Relaxed point defects in ZnSbAlTe (Pmn21)

Each is one defect in a periodic cell, named by the atoms that it adds and removes. Nearby atoms may have rearranged, and its site needn't be the most stable one. Unless it was free, the lattice is the bulk crystal's, which may come from another functional.

Zn in place of one Sb atom (Al12Sb11Te12Zn13, charge -1), loosely relaxed in r2SCAN:
48
Lattice="0 8.6944 -6.141 0 8.6944 6.141 13.0482 0 0" pbc="T T T"
Te 6.526 9.739 -4.579
Te 2.188 9.801 -4.493
Te 10.864 9.794 -4.495
Zn 2.183 7.499 -3.124
Zn 10.879 7.494 -3.12
Al 6.524 11.982 -3.131
Zn 6.525 7.538 -2.994
Al 2.154 11.928 -2.749
Al 10.895 11.916 -2.746
Sb 0.001 3.245 -1.574
Sb 4.312 3.239 -1.584
Sb 8.736 3.234 -1.586
Zn 0.002 12.061 -1.608
Te 0.008 7.483 -1.538
Te 4.319 7.612 -1.472
Te 8.736 7.606 -1.472
Sb 4.457 11.934 -1.511
Sb 8.591 11.921 -1.508
Zn 13.039 9.878 -0.475
Al 0.005 14.142 -0.335
Zn 4.312 1.16 0.018
Zn 8.737 1.158 0.017
Al 4.295 5.378 0.022
Al 8.757 5.371 0.02
Zn 4.355 9.846 0.038
Zn 8.685 9.833 0.045
Al 4.356 14.114 0.002
Al 8.701 14.106 -0.002
Zn 0.002 1.243 0.102
Al 0.001 5.336 0.064
Te 2.085 9.79 1.434
Te 10.956 9.779 1.438
Sb 2.106 14.15 1.408
Sb 10.947 14.143 1.41
Sb 6.527 5.457 1.487
Sb 6.532 14.186 1.539
Sb 2.154 5.365 1.635
Sb 10.897 5.351 1.641
Te 6.515 9.727 1.62
Zn 2.134 7.584 3.01
Zn 10.908 7.576 3.011
Al 2.144 11.993 2.978
Al 10.905 11.985 2.979
Zn 6.523 7.507 3.122
Al 6.523 11.995 3.068
Te 4.32 7.643 4.632
Te 8.729 7.638 4.633
Te 13.046 7.81 4.622

Zn in place of one Sb atom (Al12Sb11Te12Zn13, charge -3), relaxed in r2SCAN:
48
Lattice="0 8.6944 -6.141 0 8.6944 6.141 13.0482 0 0" pbc="T T T"
Te 2.185 9.764 -4.588
Te 6.526 9.777 -4.576
Te 10.862 9.772 -4.59
Zn 2.148 7.542 -3.081
Zn 6.528 7.549 -3.074
Zn 10.917 7.554 -3.076
Al 1.914 11.983 -2.961
Al 6.524 11.997 -3.019
Al 11.137 11.989 -2.962
Sb 0.001 3.227 -1.557
Sb 4.343 3.247 -1.552
Sb 8.708 3.248 -1.555
Zn 0 11.91 -1.592
Sb 4.284 11.938 -1.616
Sb 8.764 11.946 -1.617
Te 0.011 7.684 -1.468
Te 4.358 7.657 -1.504
Te 8.698 7.662 -1.504
Al -0.001 13.823 -0.206
Al 0.002 5.437 -0.057
Zn 13.041 10.139 -0.097
Zn 0 1.112 -0.012
Zn 4.323 1.136 0.007
Zn 8.725 1.136 0.003
Al 4.327 5.43 -0.012
Al 8.723 5.432 -0.016
Zn 4.314 9.901 0.018
Zn 8.726 9.909 0.015
Al 4.317 14.048 0.003
Al 8.736 14.052 0.007
Sb 2.169 5.418 1.505
Sb 6.526 5.444 1.498
Sb 10.879 5.425 1.503
Sb 6.525 14.144 1.506
Sb 2.12 14.159 1.498
Sb 10.934 14.17 1.501
Te 2.177 9.728 1.607
Te 10.867 9.732 1.606
Te 6.522 9.763 1.575
Al 2.172 11.986 3.032
Al 10.881 11.992 3.03
Zn 2.142 7.505 3.078
Zn 6.522 7.52 3.077
Zn 10.9 7.509 3.078
Al 6.524 11.991 3.072
Te 8.692 7.594 4.65
Te 4.354 7.594 4.651
Te 13.047 7.592 4.669

Al in place of one Te atom (Al13Sb12Te11Zn12, charge +1), relaxed in r2SCAN:
48
Lattice="0 8.6944 -6.141 0 8.6944 6.141 13.0482 0 0" pbc="T T T"
Te 2.132 9.746 -4.628
Te 6.52 9.758 -4.553
Te 10.872 9.765 -4.581
Zn 10.873 7.545 -3.076
Zn 2.182 7.555 -3.09
Al 2.183 11.917 -3.09
Al 10.857 11.945 -3.06
Al 6.523 11.988 -3.085
Zn 6.524 7.541 -3.037
Sb 4.364 3.25 -1.559
Sb 0.001 3.307 -1.563
Sb 8.703 3.261 -1.554
Sb 0.004 11.758 -1.597
Sb 4.35 11.918 -1.564
Te 0.007 7.615 -1.523
Te 4.333 7.645 -1.496
Te 8.716 7.64 -1.493
Sb 8.687 11.937 -1.548
Zn 12.985 1.166 -0.139
Al 0.03 13.902 -0.133
Al 0.003 5.446 -0.034
Al 4.363 5.416 -0.024
Al 8.699 5.421 -0.01
Zn -0.001 9.748 0.022
Zn 4.357 9.85 0.018
Zn 8.683 9.851 0.014
Al 4.356 14.07 -0.01
Al 8.707 14.089 0.001
Zn 4.342 1.204 0.052
Zn 8.694 1.215 0.057
Sb 2.162 5.4 1.507
Sb 10.901 5.416 1.524
Sb 6.526 5.47 1.519
Sb 2.164 14.164 1.479
Sb 6.528 14.169 1.518
Sb 10.918 14.175 1.465
Te 2.158 9.796 1.589
Te 6.524 9.759 1.585
Te 10.889 9.804 1.588
Zn 2.623 7.543 2.81
Zn 10.475 7.565 2.839
Zn 6.526 7.548 3.076
Al 2.182 12.036 3.08
Al 6.533 12.004 3.055
Al 10.878 12.051 3.073
Te 4.388 7.649 4.706
Te 8.677 7.665 4.704
Al 12.956 7.576 5.149

Al in place of one Te atom (Al13Sb12Te11Zn12, charge +3), relaxed in r2SCAN:
48
Lattice="0 8.6944 -6.141 0 8.6944 6.141 13.0482 0 0" pbc="T T T"
Te 6.521 9.768 -4.558
Te 2.203 9.727 -4.549
Te 10.839 9.726 -4.55
Al 6.516 11.985 -3.091
Zn 2.187 7.519 -3.016
Zn 10.863 7.518 -3.021
Zn 6.524 7.572 -3.024
Al 2.22 11.907 -3.025
Al 10.811 11.901 -3.017
Sb 0 3.279 -1.603
Sb 4.342 3.302 -1.533
Sb 8.712 3.299 -1.523
Te -0.001 7.669 -1.504
Te 4.343 7.693 -1.463
Te 8.709 7.683 -1.464
Sb 13.04 11.851 -1.546
Sb 4.378 11.957 -1.524
Sb 8.652 11.953 -1.521
Al 0.004 5.452 -0.093
Zn 4.366 1.237 0.032
Zn 8.674 1.227 0.034
Al 4.444 5.479 -0.026
Al 8.622 5.477 -0.014
Zn 8.66 9.884 0.045
Al 0.004 14.025 0.017
Al 4.388 14.119 -0.004
Al 8.668 14.117 -0.005
Zn 0.013 9.761 0.105
Zn 4.385 9.892 0.051
Zn 13.046 1.605 0.334
Sb 2.142 5.392 1.523
Sb 10.928 5.395 1.546
Sb 2.194 14.204 1.477
Sb 6.528 14.204 1.546
Sb 10.865 14.202 1.475
Sb 6.527 5.518 1.599
Te 2.176 9.799 1.603
Te 6.524 9.805 1.627
Te 10.881 9.812 1.588
Zn 2.511 7.574 2.914
Zn 10.501 7.596 2.882
Zn 6.512 7.62 3.125
Al 6.528 12.05 3.086
Al 2.196 12.053 3.063
Al 10.851 12.053 3.066
Al 0.023 6.039 3.506
Te 4.36 7.68 4.71
Te 8.675 7.677 4.702

Al in place of one Te atom (Al13Sb12Te11Zn12, charge +5), relaxed in r2SCAN:
48
Lattice="0 8.6944 -6.141 0 8.6944 6.141 13.0482 0 0" pbc="T T T"
Te 2.201 9.745 -4.543
Te 10.838 9.742 -4.543
Te 6.518 9.785 -4.54
Al 6.518 12.006 -3.114
Zn 2.206 7.579 -2.979
Zn 6.526 7.609 -3.029
Zn 10.849 7.576 -2.979
Al 2.312 11.91 -3.033
Al 10.731 11.907 -3.03
Sb 0.001 3.267 -1.597
Sb 4.384 3.269 -1.511
Sb 8.666 3.272 -1.517
Te 0.004 7.71 -1.503
Te 4.359 7.725 -1.464
Te 8.696 7.722 -1.465
Sb 13.044 11.885 -1.522
Sb 4.418 11.983 -1.504
Sb 8.618 11.984 -1.509
Al 0.004 5.464 -0.143
Al 4.571 5.484 -0.123
Al 8.472 5.483 -0.13
Zn 4.42 9.906 0.04
Zn 8.627 9.906 0.032
Al 4.404 14.144 -0.008
Al 8.644 14.142 -0.006
Zn 4.379 1.232 0.068
Zn 8.654 1.238 0.07
Zn 0.005 9.6 0.27
Zn 13.043 1.62 0.352
Al -0.001 13.77 0.401
Sb 2.213 5.464 1.49
Sb 10.833 5.453 1.484
Sb 6.525 5.569 1.635
Te 6.529 9.814 1.626
Te 2.219 9.883 1.585
Te 10.83 9.877 1.577
Sb 2.263 14.24 1.555
Sb 6.523 14.24 1.559
Sb 10.785 14.237 1.556
Zn 2.667 7.672 2.841
Zn 10.385 7.665 2.834
Al 13.042 5.171 2.882
Al 6.52 12.06 3.045
Al 2.231 12.084 3.126
Al 10.822 12.076 3.121
Zn 6.537 7.674 3.161
Te 4.388 7.709 4.728
Te 8.678 7.708 4.732

Al in place of one Te atom (Al13Sb12Te11Zn12, charge -1), relaxed in r2SCAN:
48
Lattice="0 8.6944 -6.141 0 8.6944 6.141 13.0482 0 0" pbc="T T T"
Te 2.099 9.738 -4.675
Te 10.905 9.736 -4.642
Te 6.514 9.764 -4.555
Zn 2.16 7.528 -3.141
Zn 6.523 7.524 -3.053
Zn 10.898 7.512 -3.121
Al 2.154 11.945 -3.15
Al 10.896 11.946 -3.13
Al 6.53 11.989 -3.071
Sb 4.314 3.251 -1.568
Sb 13.042 3.373 -1.583
Sb 0.003 11.776 -1.588
Sb 4.329 11.926 -1.586
Sb 8.724 11.926 -1.567
Sb 8.722 3.264 -1.535
Te 0.008 7.631 -1.512
Te 4.323 7.636 -1.516
Te 8.731 7.631 -1.506
Zn 12.98 1.113 -0.347
Al 12.995 14.057 -0.282
Zn 4.328 1.164 0.016
Zn 8.693 1.171 0.034
Al 4.324 5.412 -0.009
Al 8.758 5.431 0.03
Al 0.021 5.467 0.04
Zn 8.753 9.849 0.025
Zn 4.322 9.864 0.015
Al 4.331 14.092 -0.022
Al 8.678 14.084 0.003
Zn 0.008 9.782 0.077
Sb 10.906 14.134 1.434
Sb 2.094 14.158 1.402
Sb 6.533 5.452 1.493
Sb 6.5 14.121 1.53
Sb 2.191 5.535 1.591
Sb 10.917 5.546 1.625
Te 2.191 9.72 1.625
Te 6.539 9.762 1.561
Te 10.887 9.708 1.661
Zn 6.535 7.533 3.044
Al 2.152 12.021 2.999
Al 10.872 12.016 3.029
Al 6.523 11.979 3.095
Zn 2.183 7.552 3.378
Zn 10.883 7.568 3.439
Al 0.068 7.597 4.616
Te 4.464 7.635 4.675
Te 8.599 7.635 4.701

Al in place of one Te atom (Al13Sb12Te11Zn12, charge -3), relaxed in r2SCAN:
48
Lattice="0 8.6944 -6.141 0 8.6944 6.141 13.0482 0 0" pbc="T T T"
Te 6.52 9.75 -4.529
Te 2.173 9.787 -4.521
Te 10.868 9.795 -4.524
Zn 2.163 7.528 -3.084
Zn 10.88 7.538 -3.083
Al 2.155 12.027 -3.085
Al 6.518 12.021 -3.087
Al 10.883 12.031 -3.085
Zn 6.52 7.523 -3.015
Sb 4.344 3.189 -1.56
Sb 8.682 3.191 -1.561
Sb 4.348 11.989 -1.556
Sb 8.688 11.997 -1.559
Sb 13.034 3.183 -1.515
Te 4.339 7.623 -1.481
Te 8.701 7.631 -1.479
Te 13.046 7.646 -1.487
Sb 13.043 11.971 -1.53
Zn 0.006 0.927 -0.071
Al 13.038 5.378 -0.053
Al -0.001 14.288 -0.135
Zn 4.327 1.112 0.046
Zn 8.715 1.119 0.049
Al 4.316 5.362 -0.023
Al 8.712 5.367 -0.027
Zn 4.314 9.89 0
Zn 8.705 9.9 -0.004
Zn 13.038 9.885 0.003
Al 4.323 14.139 0.027
Al 8.722 14.147 0.025
Sb 2.168 5.497 1.499
Sb 6.515 5.473 1.487
Sb 10.858 5.502 1.497
Te 10.837 9.74 1.548
Sb 2.134 14.111 1.533
Sb 6.523 14.149 1.534
Sb 10.908 14.119 1.535
Te 2.185 9.738 1.55
Te 6.512 9.723 1.562
Al 6.515 11.948 3.049
Al 2.142 11.949 3.06
Al 10.882 11.952 3.058
Zn 1.894 7.515 3.234
Zn 6.517 7.505 3.169
Zn 11.131 7.52 3.221
Te 4.325 7.624 4.637
Te 8.71 7.636 4.639
Al 13.031 7.693 4.669

Al in place of one Te atom (Al13Sb12Te11Zn12, charge +2, atomic moments summing to 0.4 μB), relaxed in r2SCAN:
48
Lattice="0 8.6944 -6.141 0 8.6944 6.141 13.0482 0 0" pbc="T T T"
Te 6.516 9.747 -4.558
Te 2.21 9.719 -4.549
Te 10.84 9.72 -4.549
Al 2.22 11.932 -3.053
Al 6.521 11.98 -3.099
Zn 2.181 7.5 -3.029
Zn 6.527 7.545 -3.028
Zn 10.882 7.51 -3.013
Al 10.855 11.907 -3.011
Sb 0.009 3.267 -1.609
Sb 0.02 11.855 -1.558
Sb 4.359 3.273 -1.543
Sb 8.705 3.287 -1.498
Te 0.011 7.641 -1.488
Te 4.352 7.66 -1.479
Te 8.716 7.658 -1.467
Sb 4.38 11.947 -1.539
Sb 8.667 11.943 -1.54
Al 0.06 5.421 -0.06
Zn 4.363 1.184 0.005
Zn 8.669 1.191 0.032
Al 4.431 5.447 -0.02
Al 8.704 5.473 0.033
Zn 4.409 9.87 0.02
Zn 8.665 9.869 0.025
Al 12.988 14.019 -0.005
Al 4.346 14.119 -0.022
Al 8.667 14.101 -0.006
Zn 0.042 9.797 0.056
Zn 0.006 1.605 0.336
Sb 2.204 5.395 1.508
Sb 2.152 14.182 1.468
Sb 6.506 14.19 1.522
Sb 10.838 14.167 1.514
Sb 10.987 5.402 1.579
Sb 6.551 5.494 1.566
Te 2.21 9.803 1.558
Te 6.538 9.786 1.62
Te 10.892 9.815 1.564
Zn 2.258 7.602 2.948
Zn 10.546 7.618 2.892
Al 2.21 12.03 3.046
Zn 6.467 7.581 3.106
Al 6.535 12.039 3.078
Al 10.838 12.025 3.088
Al 0.002 6.625 3.805
Te 4.286 7.659 4.653
Te 8.664 7.656 4.678

Al in place of one Te atom (Al13Sb12Te11Zn12, charge +4, atomic moments summing to 0.4 μB), relaxed in r2SCAN:
48
Lattice="0 8.6944 -6.141 0 8.6944 6.141 13.0482 0 0" pbc="T T T"
Te 2.203 9.74 -4.556
Te 10.842 9.737 -4.553
Te 6.523 9.779 -4.547
Al 6.517 11.998 -3.1
Zn 2.194 7.548 -3.015
Zn 10.859 7.546 -3.011
Zn 6.525 7.587 -3.025
Al 2.263 11.902 -3.028
Al 10.768 11.901 -3.026
Sb 0.003 3.285 -1.602
Sb 13.037 11.786 -1.556
Sb 4.358 3.296 -1.52
Sb 8.702 3.298 -1.522
Te 0.003 7.682 -1.512
Te 4.344 7.699 -1.465
Te 8.709 7.695 -1.465
Sb 4.397 11.967 -1.512
Sb 8.634 11.966 -1.511
Al 0.001 5.463 -0.098
Al 8.56 5.482 -0.052
Zn 4.378 1.239 0.05
Al 4.486 5.484 -0.046
Zn 4.396 9.891 0.043
Zn 8.649 9.888 0.038
Al 4.393 14.13 -0.005
Al 8.655 14.132 -0.008
Zn 8.668 1.242 0.051
Al 13.045 13.92 0.1
Zn 0.003 9.682 0.174
Zn 13.045 1.617 0.334
Sb 2.143 5.425 1.537
Sb 10.908 5.421 1.539
Sb 2.204 14.225 1.485
Sb 6.526 14.222 1.55
Sb 10.841 14.225 1.486
Sb 6.527 5.548 1.623
Te 2.193 9.841 1.591
Te 6.528 9.814 1.629
Te 10.856 9.837 1.586
Zn 2.614 7.627 2.868
Zn 10.439 7.625 2.866
Zn 6.527 7.652 3.147
Al 2.211 12.076 3.081
Al 6.525 12.062 3.067
Al 10.848 12.071 3.074
Al 13.045 5.609 3.351
Te 4.382 7.697 4.724
Te 8.675 7.701 4.722

Al in place of one Te atom (Al13Sb12Te11Zn12, charge -2, atomic moments summing to 0.4 μB), relaxed in r2SCAN:
48
Lattice="0 8.6944 -6.141 0 8.6944 6.141 13.0482 0 0" pbc="T T T"
Te 2.135 9.759 -4.593
Te 10.889 9.763 -4.586
Te 6.519 9.754 -4.535
Zn 2.154 7.524 -3.099
Zn 10.885 7.525 -3.098
Al 2.152 11.979 -3.109
Al 6.521 12.002 -3.068
Al 10.887 11.981 -3.102
Zn 6.518 7.521 -3.025
Sb 4.323 3.22 -1.557
Sb 4.333 11.955 -1.559
Sb 8.705 11.961 -1.554
Sb 8.702 3.229 -1.549
Sb 13.038 3.301 -1.548
Te 4.326 7.632 -1.489
Te 8.714 7.632 -1.487
Te 13.044 7.64 -1.492
Sb 13.045 11.873 -1.55
Zn 13.027 1.056 -0.212
Al 13.03 14.183 -0.224
Zn 4.33 1.139 0.039
Zn 8.703 1.148 0.039
Al 4.312 5.388 -0.008
Al 8.73 5.396 0.003
Al 13.047 5.433 0.011
Zn 4.302 9.876 0.024
Zn 8.73 9.875 0.02
Al 4.328 14.114 0.012
Al 8.703 14.117 0.02
Zn 13.043 9.831 0.05
Sb 6.519 5.457 1.494
Sb 2.112 14.139 1.47
Sb 6.512 14.134 1.538
Sb 10.916 14.132 1.482
Sb 2.175 5.514 1.559
Sb 10.875 5.518 1.567
Te 2.176 9.719 1.61
Te 6.52 9.745 1.565
Te 10.858 9.723 1.611
Al 2.146 11.99 3.031
Al 10.877 11.989 3.042
Zn 6.521 7.519 3.097
Al 6.515 11.964 3.079
Zn 2.055 7.51 3.346
Zn 10.966 7.528 3.341
Al 13.045 7.672 4.642
Te 4.398 7.629 4.663
Te 8.641 7.636 4.671

Al in place of one Zn atom (Al25Sb24Te24Zn23, charge +1), relaxed in r2SCAN:
96
Lattice="0 8.6944 -12.2821 0 -8.6944 -12.2821 -13.0482 8.6944 0" pbc="T T T"
Te -2.173 1.056 -22.986
Al -6.523 3.298 -21.516
Al -2.166 3.337 -21.495
Zn -10.889 7.492 -21.453
Sb -8.696 3.238 -19.989
Sb -4.348 3.235 -19.987
Sb -0.001 3.243 -19.97
Te -0.002 -1.056 -19.896
Te -8.707 7.647 -19.918
Al 0 -3.3 -18.436
Zn -4.349 1.163 -18.404
Zn -0.003 1.164 -18.393
Al -8.703 5.405 -18.449
Al -4.347 5.413 -18.449
Zn -8.704 9.858 -18.404
Sb -2.175 -3.232 -16.913
Sb -10.874 5.462 -16.912
Sb -6.525 5.459 -16.93
Sb -2.175 5.46 -16.912
Te -6.524 1.053 -16.848
Te -2.176 1.059 -16.838
Te -6.528 9.748 -16.848
Te -10.876 9.753 -16.839
Al -10.842 3.285 -15.388
Al -6.518 3.292 -15.389
Al -2.181 3.292 -15.369
Zn -2.218 7.55 -15.361
Al -10.869 11.986 -15.369
Zn -6.515 -1.165 -15.349
Zn -2.181 -1.158 -15.334
Zn -10.868 7.536 -15.333
Zn -6.536 7.53 -15.349
Sb -0.001 -5.432 -13.858
Sb -8.688 3.246 -13.851
Sb -0.001 3.243 -13.852
Te -8.69 -1.062 -13.779
Te -4.352 -1.052 -13.774
Te -0.001 -1.05 -13.777
Sb -4.356 3.237 -13.848
Te -8.697 7.643 -13.773
Te -4.361 7.636 -13.778
Sb -8.693 11.932 -13.849
Al -0.001 -7.552 -12.261
Al -4.356 -3.278 -12.306
Al 0 -3.254 -12.275
Zn -8.667 1.159 -12.303
Zn -4.358 1.164 -12.27
Zn -0.001 1.169 -12.263
Al -8.693 5.415 -12.307
Al -4.357 5.401 -12.307
Al 0 5.374 -12.265
Zn -8.693 9.859 -12.27
Zn -4.382 9.861 -12.305
Al -8.692 14.095 -12.306
Sb -6.524 -3.23 -10.776
Sb -2.181 -3.216 -10.775
Sb -2.185 5.447 -10.774
Sb -10.867 5.479 -10.775
Sb -6.525 5.464 -10.777
Sb -10.864 14.143 -10.773
Te -10.878 1.058 -10.704
Te -6.533 1.06 -10.698
Te -2.181 1.058 -10.709
Te -10.869 9.752 -10.708
Te -6.516 9.755 -10.699
Zn -6.525 -1.161 -9.194
Zn -2.174 -1.145 -9.188
Al -10.883 3.338 -9.212
Al -6.527 3.298 -9.234
Al -2.179 3.28 -9.228
Zn -10.872 7.549 -9.188
Zn -6.523 7.534 -9.195
Zn -2.163 7.49 -9.172
Al -10.87 11.975 -9.228
Sb -8.701 3.235 -7.705
Sb -4.353 3.237 -7.707
Sb -0.001 3.241 -7.711
Te 0.001 -1.051 -7.631
Te -4.35 -1.05 -7.635
Te -8.697 7.644 -7.635
Te -4.342 7.646 -7.635
Al -0.001 -3.275 -6.154
Al -8.702 5.413 -6.167
Al -4.346 5.405 -6.167
Zn -4.362 1.164 -6.133
Zn 0 1.169 -6.137
Zn -8.689 9.859 -6.134
Te -2.177 1.064 -4.574
Sb -10.874 5.458 -4.632
Sb -6.524 5.459 -4.648
Te -10.871 9.758 -4.574
Al -6.532 3.292 -3.107
Al -2.206 3.285 -3.107
Zn -10.833 7.547 -3.081
Sb -4.361 3.251 -1.571
Te 0 -1.054 -1.495

Te in place of one Sb atom (Al24Sb23Te25Zn24, charge +1), relaxed in r2SCAN:
96
Lattice="0 8.6944 -12.2821 0 -8.6944 -12.2821 -13.0482 8.6944 0" pbc="T T T"
Te -2.162 1.054 -22.98
Al -2.243 3.294 -21.562
Al -6.522 3.29 -21.525
Zn -10.854 7.522 -21.48
Sb -8.69 3.236 -19.988
Sb -4.35 3.232 -19.97
Te -13.047 7.634 -19.932
Te -8.695 7.635 -19.914
Al -4.364 5.419 -18.451
Al 0 -3.298 -18.433
Zn -4.367 1.144 -18.404
Al -8.695 5.402 -18.445
Zn -8.681 9.84 -18.409
Zn -0.002 1.054 -18.341
Sb -2.179 -3.238 -16.921
Sb -2.192 5.449 -16.917
Sb -10.869 5.456 -16.921
Sb -6.525 5.457 -16.913
Te -6.528 1.052 -16.84
Te -2.184 1.066 -16.847
Te -6.522 9.746 -16.84
Te -10.864 9.761 -16.849
Al -10.872 3.29 -15.376
Al -6.526 3.288 -15.374
Al -2.176 3.292 -15.358
Al -10.873 11.986 -15.358
Zn -6.522 -1.164 -15.333
Zn -2.174 -1.172 -15.339
Zn -10.877 7.524 -15.341
Zn -6.524 7.531 -15.332
Zn -2.169 7.539 -15.339
Sb 0 -5.455 -13.854
Te -8.705 -1.059 -13.775
Te -4.342 -1.055 -13.772
Te -0.001 -1.049 -13.776
Sb -8.702 3.236 -13.847
Sb -4.355 3.236 -13.845
Sb 0 3.239 -13.843
Te -8.707 7.64 -13.773
Te -4.341 7.636 -13.775
Te 0.001 7.634 -13.773
Sb -8.694 11.93 -13.845
Zn 0 -7.527 -12.285
Al -4.352 -3.293 -12.307
Al 0 -3.29 -12.322
Zn -8.693 1.163 -12.271
Zn -4.35 1.162 -12.266
Zn -0.001 1.164 -12.264
Al -8.697 5.403 -12.307
Al -4.351 5.404 -12.304
Al -0.001 5.405 -12.297
Zn -8.701 9.856 -12.266
Zn -4.357 9.856 -12.271
Al -8.696 14.098 -12.303
Sb -6.52 -3.233 -10.778
Sb -2.162 -3.221 -10.777
Sb -10.886 5.475 -10.776
Sb -6.528 5.462 -10.779
Sb -2.178 5.456 -10.776
Sb -10.871 14.148 -10.778
Te -10.886 1.054 -10.697
Te -6.527 1.055 -10.704
Te -2.174 1.058 -10.703
Te -6.522 9.749 -10.704
Te -10.876 9.751 -10.702
Al -10.806 3.295 -9.281
Zn -6.525 -1.161 -9.201
Zn -2.191 -1.149 -9.194
Al -6.526 3.291 -9.243
Al -2.181 3.29 -9.229
Zn -10.859 7.545 -9.19
Zn -6.523 7.533 -9.2
Zn -2.192 7.524 -9.195
Al -10.868 11.984 -9.229
Te 0 -5.448 -7.701
Sb -8.699 3.234 -7.689
Sb -4.359 3.236 -7.706
Sb 0 3.239 -7.711
Te -0.002 -1.057 -7.642
Te -4.354 -1.049 -7.635
Te -8.694 7.645 -7.634
Te -4.353 7.635 -7.631
Al -8.684 5.419 -6.168
Al -4.353 5.401 -6.163
Al 0 -3.214 -6.105
Zn -4.351 1.165 -6.125
Zn -0.001 1.173 -6.118
Zn -8.7 9.859 -6.124
Te -2.177 1.056 -4.566
Sb -10.856 5.448 -4.636
Sb -6.522 5.457 -4.63
Te -10.873 9.75 -4.566
Al -6.523 3.287 -3.091
Al -2.176 3.29 -3.094
Zn -10.876 7.539 -3.057
Sb -4.346 3.235 -1.565

Sb in place of one Te atom (Al24Sb25Te23Zn24, charge -1), relaxed in r2SCAN:
96
Lattice="0 8.6944 -12.2821 0 -8.6944 -12.2821 -13.0482 8.6944 0" pbc="T T T"
Te -2.173 1.06 -22.985
Al -6.524 3.293 -21.508
Al -2.163 3.303 -21.514
Zn -10.881 7.532 -21.485
Sb -8.702 3.229 -19.986
Sb -4.345 3.242 -19.987
Sb 0 3.243 -19.972
Te 0 -1.056 -19.91
Te -8.712 7.636 -19.916
Al 0 -3.297 -18.456
Zn -4.345 1.164 -18.412
Zn 0.001 1.167 -18.417
Al -8.704 5.399 -18.446
Al -4.339 5.415 -18.441
Zn -8.702 9.858 -18.412
Sb -2.171 -3.242 -16.915
Sb -2.165 5.445 -16.917
Sb -10.877 5.453 -16.915
Sb -6.525 5.456 -16.925
Te -6.525 9.747 -16.851
Te -6.52 1.053 -16.848
Te -2.172 1.059 -16.84
Te -10.875 9.753 -16.84
Al -10.869 3.283 -15.367
Al -6.524 3.29 -15.381
Al -2.18 3.297 -15.368
Zn -2.177 7.53 -15.354
Al -10.868 11.99 -15.366
Zn -6.523 -1.166 -15.34
Zn -2.173 -1.164 -15.34
Zn -10.875 7.531 -15.34
Zn -6.523 7.529 -15.341
Sb 0 -5.447 -13.842
Te -8.699 -1.06 -13.772
Te -4.352 -1.06 -13.773
Te 0 -1.06 -13.772
Sb -8.691 3.237 -13.846
Sb -4.358 3.234 -13.847
Sb -0.001 3.23 -13.843
Te -8.696 7.635 -13.774
Te -4.349 7.635 -13.771
Sb -8.689 11.928 -13.847
Zn -0.001 -7.531 -12.273
Al -4.346 -3.297 -12.297
Al 0 -3.291 -12.281
Zn -8.7 1.161 -12.267
Zn -4.345 1.165 -12.266
Zn -0.003 1.16 -12.253
Al -8.7 5.398 -12.298
Al -4.347 5.401 -12.3
Al 0.001 5.403 -12.305
Zn -8.703 9.859 -12.265
Zn -4.351 9.856 -12.267
Al -8.7 14.095 -12.3
Sb -6.527 -3.233 -10.773
Sb -2.186 -3.22 -10.769
Sb -2.171 5.45 -10.773
Sb -10.861 5.475 -10.77
Sb -6.52 5.462 -10.773
Sb -10.875 14.145 -10.773
Te -2.189 1.049 -10.707
Te -10.875 1.061 -10.703
Te -6.527 1.056 -10.7
Te -10.861 9.744 -10.71
Te -6.521 9.75 -10.699
Zn -6.523 -1.162 -9.184
Al -10.885 3.304 -9.231
Al -6.523 3.292 -9.227
Al -2.161 3.276 -9.23
Zn -6.525 7.532 -9.184
Zn -2.167 7.531 -9.203
Al -10.886 11.97 -9.231
Zn -2.087 -1.162 -9.132
Zn -10.961 7.535 -9.137
Sb -8.702 3.242 -7.705
Sb -4.345 3.23 -7.705
Sb 0.001 3.223 -7.685
Te -4.354 -1.06 -7.641
Sb -13.047 7.65 -7.631
Te -8.693 7.635 -7.642
Te -4.336 7.636 -7.633
Al -8.708 5.415 -6.16
Al -4.344 5.4 -6.163
Al -13.047 5.462 -6.196
Zn -13.043 9.767 -6.17
Zn -4.335 1.148 -6.126
Zn -8.71 9.841 -6.122
Te -2.171 1.066 -4.555
Sb -10.88 5.444 -4.634
Sb -6.523 5.456 -4.643
Te -10.873 9.761 -4.552
Al -6.524 3.289 -3.1
Al -2.178 3.282 -3.086
Zn -10.872 7.528 -3.071
Sb -4.357 3.238 -1.565
Te 0 -1.058 -1.493
